Relaxed surfaces of CdZnGe2P4 (I-4)

Miller indices refer to the conventional cell with roughly a = 5.7 Å, c = 10.9 Å. A slab's termination, or an adsorbate's site, needn't be the most stable one. Unless it was free, the lattice is the bulk crystal's, which may come from another functional.

A (100) slab (3 Cd, 6 Ge, 12 P and 3 Zn atoms), relaxed in RPBE:
24
Lattice="5.7036 0 0 0 11.0306 0 0 0 22.8045" pbc="T T F"
P 1.94 4.873 7.227
P 3.577 6.433 7.26
Ge 5.69 5.613 8.6
Ge 2.503 8.293 8.601
Cd 0.569 10.27 8.688
Zn 2.581 3.25 8.843
P 4.513 3.99 9.921
P 1.479 1.396 9.964
P 4.105 9.589 9.969
P 1.24 6.965 10.077
Ge 2.852 0.057 11.402
Ge 0 2.607 11.402
Cd 2.852 5.45 11.402
Zn 0 8.439 11.402
P 4.463 6.965 12.727
P 4.225 1.396 12.84
P 1.599 9.589 12.835
P 1.191 3.99 12.883
Zn 3.122 3.25 13.962
Cd 5.135 10.27 14.117
Ge 0.013 5.613 14.205
Ge 3.2 8.293 14.204
P 2.127 6.433 15.545
P 3.763 4.873 15.577

A (100) slab with H added as an adsorbate (3 Cd, 6 Ge, 1 H, 12 P and 3 Zn atoms, net moment 1 μB), relaxed in RPBE with the first 14 atoms held:
25
Lattice="5.7036 0 0 0 11.0306 0 0 0 22.8045" pbc="T T F"
P 1.94 4.873 5.977
P 3.577 6.433 6.01
Ge 5.69 5.613 7.35
Ge 2.503 8.293 7.351
Cd 0.569 10.27 7.438
Zn 2.581 3.25 7.593
P 1.479 1.396 8.714
P 4.513 3.99 8.671
P 4.105 9.589 8.719
P 1.24 6.965 8.827
Ge 2.852 0.057 10.152
Ge 0 2.607 10.152
Cd 2.852 5.45 10.152
Zn 0 8.439 10.152
P 4.461 6.979 11.505
P 4.246 1.391 11.58
P 1.167 3.983 11.629
P 1.549 9.625 11.59
Zn 3.099 3.202 12.678
Ge 2.933 8.08 12.866
Ge 5.622 5.535 12.972
Cd 0.067 10.973 13.352
H 3.694 9.034 13.867
P 3.675 4.796 14.339
P 1.98 6.322 14.276

A (100) slab with H added as an adsorbate (3 Cd, 6 Ge, 1 H, 12 P and 3 Zn atoms, net moment 0.3 μB), relaxed in RPBE with the first 14 atoms held:
25
Lattice="5.7036 0 0 0 11.0306 0 0 0 22.8045" pbc="T T F"
P 1.94 4.873 5.977
P 3.577 6.433 6.01
Ge 5.69 5.613 7.35
Ge 2.503 8.293 7.351
Cd 0.569 10.27 7.438
Zn 2.581 3.25 7.593
P 1.479 1.396 8.714
P 4.513 3.99 8.671
P 4.105 9.589 8.719
P 1.24 6.965 8.827
Ge 2.852 0.057 10.152
Ge 0 2.607 10.152
Cd 2.852 5.45 10.152
Zn 0 8.439 10.152
P 4.399 7.012 11.478
P 4.195 1.445 11.589
P 1.161 4.032 11.645
P 1.646 9.568 11.605
Zn 3.094 3.318 12.735
Cd 5.238 10.395 12.809
Ge 5.548 5.563 12.897
Ge 3.379 8.415 13.048
H 1.438 6.273 13.991
P 3.901 4.803 14.438
P 2.712 6.65 14.743

A (100) slab with H added as an adsorbate (3 Cd, 6 Ge, 1 H, 12 P and 3 Zn atoms, net moment 1 μB), relaxed in RPBE with the first 14 atoms held:
25
Lattice="5.7036 0 0 0 11.0306 0 0 0 22.8045" pbc="T T F"
P 1.94 4.873 5.977
P 3.577 6.433 6.01
Ge 5.69 5.613 7.35
Ge 2.503 8.293 7.351
Cd 0.569 10.27 7.438
Zn 2.581 3.25 7.593
P 1.479 1.396 8.714
P 4.513 3.99 8.671
P 4.105 9.589 8.719
P 1.24 6.965 8.827
Ge 2.852 0.057 10.152
Ge 0 2.607 10.152
Cd 2.852 5.45 10.152
Zn 0 8.439 10.152
P 1.659 9.497 11.532
P 4.365 1.243 11.576
P 1.228 3.929 11.611
P 4.504 6.967 11.575
H 1.057 10.369 12.488
Zn 3.169 3.042 12.595
Ge 5.651 5.42 12.969
Ge 3.019 8.007 13.06
P 3.708 4.624 14.304
P 2.012 6.123 14.315
Cd 4.226 9.79 15.042

A (100) slab with H added as an adsorbate (3 Cd, 6 Ge, 1 H, 12 P and 3 Zn atoms, net moment 1 μB), relaxed in RPBE with the first 14 atoms held:
25
Lattice="5.7036 0 0 0 11.0306 0 0 0 22.8045" pbc="T T F"
P 1.94 4.873 5.977
P 3.577 6.433 6.01
Ge 5.69 5.613 7.35
Ge 2.503 8.293 7.351
Cd 0.569 10.27 7.438
Zn 2.581 3.25 7.593
P 1.479 1.396 8.714
P 4.513 3.99 8.671
P 4.105 9.589 8.719
P 1.24 6.965 8.827
Ge 2.852 0.057 10.152
Ge 0 2.607 10.152
Cd 2.852 5.45 10.152
Zn 0 8.439 10.152
P 4.223 1.43 11.597
P 1.194 3.993 11.579
P 4.456 6.995 11.56
P 1.557 9.614 11.573
Cd 0.666 0.587 12.897
Zn 2.754 2.895 13.012
Ge 5.526 5.417 12.953
Ge 2.92 8.049 12.974
H 1.791 1.619 13.941
P 1.886 6.21 14.253
P 3.578 4.716 14.374
